Relaxed structures from a DFT study of atomic H adsorbed on Ir(111) precovered with 7.8 CH3 per nm²

They can include metastable forms and reference structures, such as a clean host or a free molecule. Learned potentials proposed many of the starting structures, and made any amorphous part.

A slab (C8H25Ir96), relaxed in rev-vdW-DF2 with the first 64 atoms held:
129
Lattice="10.9144 0 0 -5.4572 9.4522 0 0 0 27.5" pbc="T T F"
Ir 1.364 0.788 6
Ir 4.093 0.788 6
Ir 6.822 0.788 6
Ir 9.55 0.788 6
Ir 0 3.151 6
Ir 2.729 3.151 6
Ir 5.457 3.151 6
Ir 8.186 3.151 6
Ir -1.364 5.514 6
Ir 1.364 5.514 6
Ir 4.093 5.514 6
Ir 6.822 5.514 6
Ir -2.729 7.877 6
Ir 0 7.877 6
Ir 2.729 7.877 6
Ir 5.457 7.877 6
Ir 0 0 8.228
Ir 2.729 0 8.228
Ir 5.457 0 8.228
Ir 8.186 0 8.228
Ir -1.364 2.363 8.228
Ir 1.364 2.363 8.228
Ir 4.093 2.363 8.228
Ir 6.822 2.363 8.228
Ir -2.729 4.726 8.228
Ir 0 4.726 8.228
Ir 2.729 4.726 8.228
Ir 5.457 4.726 8.228
Ir -4.093 7.089 8.228
Ir -1.364 7.089 8.228
Ir 1.364 7.089 8.228
Ir 4.093 7.089 8.228
Ir 0 1.575 10.456
Ir 2.729 1.575 10.456
Ir 5.457 1.575 10.456
Ir 8.186 1.575 10.456
Ir -1.364 3.938 10.456
Ir 1.364 3.938 10.456
Ir 4.093 3.938 10.456
Ir 6.822 3.938 10.456
Ir -2.729 6.301 10.456
Ir 0 6.301 10.456
Ir 2.729 6.301 10.456
Ir 5.457 6.301 10.456
Ir -4.093 8.665 10.456
Ir -1.364 8.665 10.456
Ir 1.364 8.665 10.456
Ir 4.093 8.665 10.456
Ir 1.364 0.788 12.684
Ir 4.093 0.788 12.684
Ir 6.822 0.788 12.684
Ir 9.55 0.788 12.684
Ir 0 3.151 12.684
Ir 2.729 3.151 12.684
Ir 5.457 3.151 12.684
Ir 8.186 3.151 12.684
Ir -1.364 5.514 12.684
Ir 1.364 5.514 12.684
Ir 4.093 5.514 12.684
Ir 6.822 5.514 12.684
Ir -2.729 7.877 12.684
Ir 0 7.877 12.684
Ir 2.729 7.877 12.684
Ir 5.457 7.877 12.684
Ir -1.361 2.359 14.904
Ir 1.385 2.367 14.92
Ir 4.092 2.351 14.899
Ir 6.841 2.366 14.917
Ir -2.729 4.729 14.921
Ir 0.016 4.719 14.911
Ir 2.719 4.729 14.921
Ir 5.472 4.716 14.9
Ir -4.074 7.09 14.921
Ir -1.367 7.074 14.91
Ir 1.382 7.09 14.934
Ir 4.084 7.077 14.903
Ir -5.443 9.442 14.899
Ir -2.73 9.443 14.926
Ir 0.014 9.436 14.901
Ir 2.721 9.451 14.921
Ir 0.019 1.565 17.034
Ir 5.476 1.568 17.031
Ir -1.359 3.927 17.04
Ir 4.094 3.927 17.037
Ir 5.465 6.292 17.037
Ir -1.361 8.648 17.042
Ir 4.095 8.649 17.037
Ir 0.013 6.294 17.078
Ir 2.781 1.557 17.186
Ir 8.237 1.573 17.185
Ir 1.352 3.913 17.197
Ir 6.797 3.932 17.185
Ir -2.708 6.29 17.195
Ir 2.774 6.291 17.192
Ir -4.121 8.662 17.192
Ir 1.348 8.678 17.199
H 0.071 6.287 18.663
C 3.193 1.488 19.27
C 8.649 1.621 19.269
C 1.061 3.755 19.294
C 6.435 3.877 19.277
C -2.493 6.288 19.303
C 3.059 6.288 19.295
C -4.487 8.696 19.283
C 1.049 8.82 19.298
H 3.773 0.594 19.542
H 9.228 2.515 19.547
H 0.452 0.166 19.583
H 6.082 0.343 19.575
H 9.209 0.729 19.584
H 3.753 2.379 19.59
H 0.617 2.785 19.562
H 5.912 2.953 19.565
H 0.398 4.554 19.648
H 5.826 4.736 19.593
H -1.935 5.399 19.629
H 3.625 5.4 19.613
H -1.946 7.183 19.629
H 3.606 7.186 19.616
H 5.812 7.837 19.587
H 0.37 8.03 19.642
H 2.232 1.462 19.794
H 7.688 1.644 19.794
H 2.039 3.846 19.78
H 7.404 3.914 19.785
H -3.49 6.282 19.756
H 2.069 6.276 19.766
H -3.519 8.646 19.793
H 2.024 8.703 19.786

A slab (C8H25Ir96), relaxed in rev-vdW-DF2 with the first 64 atoms held:
129
Lattice="10.9144 0 0 -5.4572 9.4522 0 0 0 27.5" pbc="T T F"
Ir 1.364 0.788 6
Ir 4.093 0.788 6
Ir 6.822 0.788 6
Ir 9.55 0.788 6
Ir 0 3.151 6
Ir 2.729 3.151 6
Ir 5.457 3.151 6
Ir 8.186 3.151 6
Ir -1.364 5.514 6
Ir 1.364 5.514 6
Ir 4.093 5.514 6
Ir 6.822 5.514 6
Ir -2.729 7.877 6
Ir 0 7.877 6
Ir 2.729 7.877 6
Ir 5.457 7.877 6
Ir 0 0 8.228
Ir 2.729 0 8.228
Ir 5.457 0 8.228
Ir 8.186 0 8.228
Ir -1.364 2.363 8.228
Ir 1.364 2.363 8.228
Ir 4.093 2.363 8.228
Ir 6.822 2.363 8.228
Ir -2.729 4.726 8.228
Ir 0 4.726 8.228
Ir 2.729 4.726 8.228
Ir 5.457 4.726 8.228
Ir -4.093 7.089 8.228
Ir -1.364 7.089 8.228
Ir 1.364 7.089 8.228
Ir 4.093 7.089 8.228
Ir 0 1.575 10.456
Ir 2.729 1.575 10.456
Ir 5.457 1.575 10.456
Ir 8.186 1.575 10.456
Ir -1.364 3.938 10.456
Ir 1.364 3.938 10.456
Ir 4.093 3.938 10.456
Ir 6.822 3.938 10.456
Ir -2.729 6.301 10.456
Ir 0 6.301 10.456
Ir 2.729 6.301 10.456
Ir 5.457 6.301 10.456
Ir -4.093 8.665 10.456
Ir -1.364 8.665 10.456
Ir 1.364 8.665 10.456
Ir 4.093 8.665 10.456
Ir 1.364 0.788 12.684
Ir 4.093 0.788 12.684
Ir 6.822 0.788 12.684
Ir 9.55 0.788 12.684
Ir 0 3.151 12.684
Ir 2.729 3.151 12.684
Ir 5.457 3.151 12.684
Ir 8.186 3.151 12.684
Ir -1.364 5.514 12.684
Ir 1.364 5.514 12.684
Ir 4.093 5.514 12.684
Ir 6.822 5.514 12.684
Ir -2.729 7.877 12.684
Ir 0 7.877 12.684
Ir 2.729 7.877 12.684
Ir 5.457 7.877 12.684
Ir 9.549 2.349 14.9
Ir 1.384 2.363 14.917
Ir 4.093 2.352 14.903
Ir 6.839 2.365 14.919
Ir 0.015 4.715 14.9
Ir 2.725 4.725 14.917
Ir 5.474 4.718 14.902
Ir 8.179 4.723 14.931
Ir -4.074 7.084 14.926
Ir -1.368 7.077 14.898
Ir 1.383 7.088 14.919
Ir 4.086 7.081 14.886
Ir -5.441 9.438 14.897
Ir -2.734 9.448 14.921
Ir 0.015 9.439 14.902
Ir 2.722 9.451 14.92
Ir 0.023 1.563 17.033
Ir 5.476 1.56 17.037
Ir -1.343 3.911 17.042
Ir 4.092 3.916 17.039
Ir 0.021 6.288 17.036
Ir 5.437 6.31 17.049
Ir -1.357 8.646 17.038
Ir 4.104 8.643 17.033
Ir 2.776 1.559 17.185
Ir 8.24 1.554 17.185
Ir 1.351 3.93 17.191
Ir 2.769 6.286 17.182
Ir -4.108 8.671 17.193
Ir 1.346 8.655 17.188
Ir 6.799 3.874 17.252
Ir -2.634 6.302 17.25
H 6.794 5.582 18.024
C 8.662 1.496 19.269
C 3.136 1.555 19.279
C 1.035 3.913 19.289
C -2.227 6.277 19.348
C 3.126 6.276 19.277
C -4.399 8.636 19.295
C 1.031 8.641 19.287
C 6.473 3.691 19.354
H 9.27 0.619 19.537
H 0.508 0.076 19.627
H 5.927 0.079 19.607
H 3.704 0.664 19.581
H 3.698 2.45 19.583
H 9.195 2.403 19.587
H 6.068 2.703 19.61
H 0.468 3.02 19.592
H 0.482 4.807 19.608
H -1.671 5.37 19.622
H 3.695 5.384 19.578
H -1.64 7.157 19.644
H 3.688 7.169 19.587
H 0.471 7.745 19.592
H 5.952 7.74 19.592
H 5.767 4.459 19.698
H 7.704 1.438 19.797
H 2.162 1.549 19.783
H 2.014 3.9 19.78
H 2.152 6.269 19.779
H -3.414 8.62 19.775
H 2.011 8.635 19.776
H 7.438 3.83 19.858
H -3.181 6.289 19.89

A slab (C8H25Ir96), relaxed in rev-vdW-DF2 with the first 64 atoms held:
129
Lattice="10.9144 0 0 -5.4572 9.4522 0 0 0 27.5" pbc="T T F"
Ir 1.364 0.788 6
Ir 4.093 0.788 6
Ir 6.822 0.788 6
Ir 9.55 0.788 6
Ir 0 3.151 6
Ir 2.729 3.151 6
Ir 5.457 3.151 6
Ir 8.186 3.151 6
Ir -1.364 5.514 6
Ir 1.364 5.514 6
Ir 4.093 5.514 6
Ir 6.822 5.514 6
Ir -2.729 7.877 6
Ir 0 7.877 6
Ir 2.729 7.877 6
Ir 5.457 7.877 6
Ir 0 0 8.228
Ir 2.729 0 8.228
Ir 5.457 0 8.228
Ir 8.186 0 8.228
Ir -1.364 2.363 8.228
Ir 1.364 2.363 8.228
Ir 4.093 2.363 8.228
Ir 6.822 2.363 8.228
Ir -2.729 4.726 8.228
Ir 0 4.726 8.228
Ir 2.729 4.726 8.228
Ir 5.457 4.726 8.228
Ir -4.093 7.089 8.228
Ir -1.364 7.089 8.228
Ir 1.364 7.089 8.228
Ir 4.093 7.089 8.228
Ir 0 1.575 10.456
Ir 2.729 1.575 10.456
Ir 5.457 1.575 10.456
Ir 8.186 1.575 10.456
Ir -1.364 3.938 10.456
Ir 1.364 3.938 10.456
Ir 4.093 3.938 10.456
Ir 6.822 3.938 10.456
Ir -2.729 6.301 10.456
Ir 0 6.301 10.456
Ir 2.729 6.301 10.456
Ir 5.457 6.301 10.456
Ir -4.093 8.665 10.456
Ir -1.364 8.665 10.456
Ir 1.364 8.665 10.456
Ir 4.093 8.665 10.456
Ir 1.364 0.788 12.684
Ir 4.093 0.788 12.684
Ir 6.822 0.788 12.684
Ir 9.55 0.788 12.684
Ir 0 3.151 12.684
Ir 2.729 3.151 12.684
Ir 5.457 3.151 12.684
Ir 8.186 3.151 12.684
Ir -1.364 5.514 12.684
Ir 1.364 5.514 12.684
Ir 4.093 5.514 12.684
Ir 6.822 5.514 12.684
Ir -2.729 7.877 12.684
Ir 0 7.877 12.684
Ir 2.729 7.877 12.684
Ir 5.457 7.877 12.684
Ir 8.175 0.002 14.921
Ir -1.36 2.356 14.904
Ir 1.383 2.366 14.92
Ir 4.093 2.351 14.897
Ir 6.843 2.368 14.916
Ir -2.73 4.728 14.928
Ir 0.016 4.716 14.913
Ir 2.723 4.729 14.921
Ir 5.476 4.716 14.899
Ir -4.077 7.092 14.917
Ir -1.368 7.072 14.904
Ir 1.382 7.083 14.926
Ir 4.089 7.079 14.9
Ir -5.447 9.445 14.899
Ir -2.734 9.45 14.918
Ir 0.014 9.438 14.898
Ir 0.016 1.571 17.037
Ir 5.479 1.566 17.031
Ir 4.103 3.926 17.036
Ir 5.466 6.294 17.036
Ir -1.362 8.649 17.038
Ir 4.088 8.655 17.034
Ir -1.359 3.922 17.077
Ir 0.011 6.302 17.075
Ir 2.782 1.553 17.183
Ir 8.229 1.572 17.182
Ir 1.397 3.906 17.198
Ir 6.794 3.93 17.191
Ir -2.74 6.318 17.194
Ir 2.775 6.296 17.187
Ir -4.13 8.673 17.186
Ir 1.335 8.659 17.188
H -0.66 5.097 18.196
C 3.208 1.437 19.262
C 8.586 1.544 19.277
C 1.226 3.825 19.315
C 6.472 3.896 19.288
C 3.116 6.319 19.283
C -2.563 6.399 19.312
C 0.999 8.666 19.287
C -4.548 8.781 19.266
H 0.42 0.277 19.536
H 3.703 0.49 19.525
H 5.927 0.127 19.595
H 9.123 0.633 19.576
H 3.855 2.268 19.579
H 9.175 2.419 19.589
H 0.641 2.944 19.615
H 5.933 2.986 19.587
H 5.891 4.771 19.608
H 3.709 5.448 19.595
H 3.647 7.232 19.588
H -1.984 7.284 19.613
H 0.405 7.793 19.592
H 5.715 7.952 19.579
H 0.716 4.723 19.686
H -2.047 5.504 19.68
H 2.253 1.499 19.794
H 7.612 1.566 19.777
H 2.225 3.77 19.759
H 7.451 3.911 19.78
H 2.14 6.29 19.78
H -3.562 6.447 19.755
H 1.975 8.633 19.783
H -3.594 8.711 19.797

A slab (C8H25Ir96), relaxed in rev-vdW-DF2 with the first 64 atoms held:
129
Lattice="10.9144 0 0 -5.4572 9.4522 0 0 0 27.5" pbc="T T F"
Ir 1.364 0.788 6
Ir 4.093 0.788 6
Ir 6.822 0.788 6
Ir 9.55 0.788 6
Ir 0 3.151 6
Ir 2.729 3.151 6
Ir 5.457 3.151 6
Ir 8.186 3.151 6
Ir -1.364 5.514 6
Ir 1.364 5.514 6
Ir 4.093 5.514 6
Ir 6.822 5.514 6
Ir -2.729 7.877 6
Ir 0 7.877 6
Ir 2.729 7.877 6
Ir 5.457 7.877 6
Ir 0 0 8.228
Ir 2.729 0 8.228
Ir 5.457 0 8.228
Ir 8.186 0 8.228
Ir -1.364 2.363 8.228
Ir 1.364 2.363 8.228
Ir 4.093 2.363 8.228
Ir 6.822 2.363 8.228
Ir -2.729 4.726 8.228
Ir 0 4.726 8.228
Ir 2.729 4.726 8.228
Ir 5.457 4.726 8.228
Ir -4.093 7.089 8.228
Ir -1.364 7.089 8.228
Ir 1.364 7.089 8.228
Ir 4.093 7.089 8.228
Ir 0 1.575 10.456
Ir 2.729 1.575 10.456
Ir 5.457 1.575 10.456
Ir 8.186 1.575 10.456
Ir -1.364 3.938 10.456
Ir 1.364 3.938 10.456
Ir 4.093 3.938 10.456
Ir 6.822 3.938 10.456
Ir -2.729 6.301 10.456
Ir 0 6.301 10.456
Ir 2.729 6.301 10.456
Ir 5.457 6.301 10.456
Ir -4.093 8.665 10.456
Ir -1.364 8.665 10.456
Ir 1.364 8.665 10.456
Ir 4.093 8.665 10.456
Ir 1.364 0.788 12.684
Ir 4.093 0.788 12.684
Ir 6.822 0.788 12.684
Ir 9.55 0.788 12.684
Ir 0 3.151 12.684
Ir 2.729 3.151 12.684
Ir 5.457 3.151 12.684
Ir 8.186 3.151 12.684
Ir -1.364 5.514 12.684
Ir 1.364 5.514 12.684
Ir 4.093 5.514 12.684
Ir 6.822 5.514 12.684
Ir -2.729 7.877 12.684
Ir 0 7.877 12.684
Ir 2.729 7.877 12.684
Ir 5.457 7.877 12.684
Ir 2.722 0.001 14.918
Ir 8.178 0 14.918
Ir 1.383 2.364 14.915
Ir 4.09 2.353 14.899
Ir 6.843 2.369 14.923
Ir 9.545 2.35 14.895
Ir 0.015 4.719 14.896
Ir 2.722 4.727 14.919
Ir 5.476 4.719 14.902
Ir 8.182 4.726 14.922
Ir -4.072 7.086 14.924
Ir -1.366 7.075 14.904
Ir 1.383 7.092 14.917
Ir 4.09 7.079 14.9
Ir -5.445 9.442 14.9
Ir 0.012 9.444 14.902
Ir 0.012 1.571 17.034
Ir 5.471 1.569 17.037
Ir 4.093 3.925 17.035
Ir 0.022 6.295 17.037
Ir 5.463 6.301 17.04
Ir -1.361 8.655 17.035
Ir 4.093 8.653 17.036
Ir -1.311 3.903 17.053
Ir 2.769 1.566 17.184
Ir 8.225 1.554 17.183
Ir 1.348 3.937 17.195
Ir -2.683 6.35 17.249
Ir 2.767 6.293 17.188
Ir -4.123 8.666 17.19
Ir 1.339 8.662 17.188
Ir 6.746 3.914 17.25
H 8.231 4.63 18.008
C 3.103 1.56 19.28
C 8.538 1.563 19.284
C 1.022 3.931 19.292
C 3.11 6.299 19.283
C -2.331 6.498 19.349
C 1.001 8.647 19.284
C -4.52 8.706 19.277
C 6.373 3.922 19.353
H 0.342 0.135 19.557
H 5.895 0.086 19.596
H 3.672 0.671 19.589
H 9.098 0.672 19.601
H 3.66 2.456 19.591
H 9.098 2.458 19.593
H 0.452 3.041 19.596
H 5.773 3.049 19.643
H 0.466 4.826 19.605
H 5.834 4.835 19.642
H 3.678 5.409 19.591
H 3.667 7.196 19.591
H -1.917 7.479 19.616
H 0.436 7.753 19.584
H 5.851 7.802 19.588
H -1.629 5.722 19.685
H 2.126 1.555 19.776
H 7.557 1.564 19.772
H 1.999 3.922 19.787
H 2.134 6.293 19.781
H 1.976 8.643 19.784
H -3.559 8.746 19.801
H 7.331 3.891 19.887
H -3.295 6.361 19.855

A slab (C8H25Ir96), relaxed in rev-vdW-DF2 with the first 64 atoms held:
129
Lattice="10.9144 0 0 -5.4572 9.4522 0 0 0 27.5" pbc="T T F"
Ir 1.364 0.788 6
Ir 4.093 0.788 6
Ir 6.822 0.788 6
Ir 9.55 0.788 6
Ir 0 3.151 6
Ir 2.729 3.151 6
Ir 5.457 3.151 6
Ir 8.186 3.151 6
Ir -1.364 5.514 6
Ir 1.364 5.514 6
Ir 4.093 5.514 6
Ir 6.822 5.514 6
Ir -2.729 7.877 6
Ir 0 7.877 6
Ir 2.729 7.877 6
Ir 5.457 7.877 6
Ir 0 0 8.228
Ir 2.729 0 8.228
Ir 5.457 0 8.228
Ir 8.186 0 8.228
Ir -1.364 2.363 8.228
Ir 1.364 2.363 8.228
Ir 4.093 2.363 8.228
Ir 6.822 2.363 8.228
Ir -2.729 4.726 8.228
Ir 0 4.726 8.228
Ir 2.729 4.726 8.228
Ir 5.457 4.726 8.228
Ir -4.093 7.089 8.228
Ir -1.364 7.089 8.228
Ir 1.364 7.089 8.228
Ir 4.093 7.089 8.228
Ir 0 1.575 10.456
Ir 2.729 1.575 10.456
Ir 5.457 1.575 10.456
Ir 8.186 1.575 10.456
Ir -1.364 3.938 10.456
Ir 1.364 3.938 10.456
Ir 4.093 3.938 10.456
Ir 6.822 3.938 10.456
Ir -2.729 6.301 10.456
Ir 0 6.301 10.456
Ir 2.729 6.301 10.456
Ir 5.457 6.301 10.456
Ir -4.093 8.665 10.456
Ir -1.364 8.665 10.456
Ir 1.364 8.665 10.456
Ir 4.093 8.665 10.456
Ir 1.364 0.788 12.684
Ir 4.093 0.788 12.684
Ir 6.822 0.788 12.684
Ir 9.55 0.788 12.684
Ir 0 3.151 12.684
Ir 2.729 3.151 12.684
Ir 5.457 3.151 12.684
Ir 8.186 3.151 12.684
Ir -1.364 5.514 12.684
Ir 1.364 5.514 12.684
Ir 4.093 5.514 12.684
Ir 6.822 5.514 12.684
Ir -2.729 7.877 12.684
Ir 0 7.877 12.684
Ir 2.729 7.877 12.684
Ir 5.457 7.877 12.684
Ir 5.446 0.001 14.919
Ir -1.348 2.367 14.917
Ir 1.361 2.354 14.898
Ir 4.11 2.369 14.918
Ir 6.82 2.352 14.893
Ir -2.718 4.718 14.91
Ir -0.008 4.729 14.918
Ir 2.746 4.718 14.9
Ir 5.453 4.73 14.93
Ir -1.347 7.088 14.914
Ir 1.359 7.079 14.901
Ir 4.112 7.09 14.921
Ir 6.817 7.075 14.907
Ir -2.718 9.439 14.9
Ir 2.74 9.443 14.9
Ir 5.452 9.451 14.919
Ir 2.741 1.565 17.034
Ir 8.192 1.578 17.031
Ir 1.366 3.93 17.035
Ir 2.738 6.297 17.039
Ir -4.1 8.659 17.041
Ir 1.356 8.653 17.035
Ir 6.827 3.897 17.06
Ir -2.696 6.307 17.059
Ir 0.046 1.568 17.184
Ir 5.492 1.565 17.182
Ir -1.365 3.925 17.196
Ir 4.055 3.928 17.189
Ir 0.037 6.296 17.184
Ir -1.397 8.661 17.187
Ir 4.055 8.681 17.187
Ir 5.434 6.327 17.275
H 6.945 5.425 18.038
C 0.432 1.544 19.273
C 5.834 1.532 19.279
C -1.655 3.9 19.297
C 3.728 3.877 19.286
C 0.375 6.303 19.28
C -1.752 8.655 19.282
C 3.601 8.871 19.256
C 5.498 6.457 19.406
H 8.581 0.382 19.491
H 3.169 0.111 19.593
H 0.954 0.622 19.571
H 6.371 0.621 19.578
H 1.045 2.406 19.574
H 6.42 2.407 19.596
H 3.193 2.962 19.578
H 8.69 3.009 19.599
H 3.141 4.747 19.612
H -2.209 4.793 19.617
H 0.957 5.424 19.589
H 0.918 7.209 19.589
H -2.345 7.778 19.581
H 2.932 8.063 19.585
H 6.066 7.351 19.7
H -0.532 1.594 19.789
H 4.858 1.551 19.774
H -0.674 3.886 19.784
H 4.705 3.893 19.78
H 5.994 5.574 19.829
H -0.601 6.284 19.778
H 4.48 6.518 19.8
H -0.779 8.623 19.785
H 4.547 8.807 19.804
